Relaxed structures from a DFT study of the aqueous cleavage of the Si-O bond of Si(CH3)-O at a corner of the cage Si4O6, whose other corners bear H (a cluster model of a low-k organosilicate) by HF2⁻; 3 further explicit waters

They can include metastable forms and fragments. Learned potentials proposed many of the starting structures.

The reactants' complex (1 C, 2 F, 13 H, 9 O and 4 Si atoms, charge -1, singlet), relaxed in B3LYP-D4 in a continuum of water:
29
pbc="F F F"
C 0.695 -2.159 -2.449
Si 0.739 -1.687 -0.696
O 1.681 -0.361 -0.349
Si 1.782 0.185 1.207
O 2.27 -1.145 2.081
Si 1.377 -2.537 1.961
O -0.168 -2.086 2.374
Si -0.861 -0.837 1.534
O 0.207 0.423 1.691
O -0.758 -1.283 -0.06
O 1.3 -2.865 0.341
F 0.132 1.95 -2.414
F 1.09 2.833 -0.539
O -0.685 3.172 1.423
O -3.079 2.269 0.216
O -2.101 0.608 -1.834
H 0.051 -3.042 -2.588
H 1.709 -2.4 -2.804
H 0.294 -1.33 -3.053
H 2.649 1.333 1.41
H 1.895 -3.637 2.762
H -2.212 -0.515 1.968
H 0.614 2.382 -1.478
H -0.5 2.338 1.887
H -0.044 3.139 0.673
H -2.759 1.688 -0.51
H -2.259 2.615 0.632
H -1.277 1.095 -2.077
H -1.783 -0.146 -1.307

The products' complex (1 C, 2 F, 13 H, 9 O and 4 Si atoms, charge -1, singlet), relaxed in B3LYP-D4 in a continuum of water:
29
pbc="F F F"
C 1.469 0.031 2.363
Si -0.254 0.534 2.06
O -0.435 1.65 0.864
Si -1.645 1.776 -0.246
O -2.882 0.873 0.389
Si -2.567 -0.73 0.668
O -2.105 -1.338 -0.779
Si -1.419 -0.595 -2.095
O -1.199 0.99 -1.618
O -0.031 -1.279 -2.524
O -1.26 -0.721 1.682
F -0.867 1.203 3.396
F 1.769 -1.538 -0.861
O 0.57 -3.072 0.922
O 1.284 2.238 -2.627
O 2.884 0.807 -0.884
H 1.882 -0.46 1.47
H 1.518 -0.672 3.209
H 2.084 0.914 2.601
H -2.009 3.163 -0.502
H -3.696 -1.452 1.242
H -2.349 -0.632 -3.224
H 0.732 -1.393 -1.841
H 1.036 -2.492 0.267
H -0.078 -2.482 1.337
H 1.869 1.748 -2
H 0.403 1.862 -2.457
H 2.468 -0.099 -0.826
H 2.829 1.168 0.013

An intermediate (1 C, 2 F, 13 H, 9 O and 4 Si atoms, charge -1, singlet), relaxed in B3LYP-D4 in a continuum of water:
29
pbc="F F F"
C -1.572 -1.341 -0.769
Si 0.108 -0.544 -0.892
O -0.664 1.096 -1.288
Si 0.144 2.46 -1.616
O 1.216 2.098 -2.843
Si 2.129 0.737 -2.585
O 2.921 1.029 -1.15
Si 2.019 1.432 0.187
O 1.122 2.741 -0.289
O 0.972 0.189 0.41
O 1.084 -0.481 -2.279
F 0.856 -2.076 -0.445
F -2.112 0.172 2.962
O 0.146 -3.306 1.852
O -2.6 1.724 0.675
O 0.085 -0.772 2.813
H -2.353 -0.776 -1.294
H -1.848 -1.389 0.298
H -1.549 -2.376 -1.141
H -0.672 3.628 -1.938
H 3.049 0.463 -3.683
H 2.842 1.709 1.36
H -1.166 -0.256 2.902
H 0.386 -2.961 0.962
H -0.725 -3.715 1.737
H -2.409 1.169 1.455
H -1.937 1.455 0.003
H 0.041 -1.74 2.59
H 0.485 -0.368 2.005
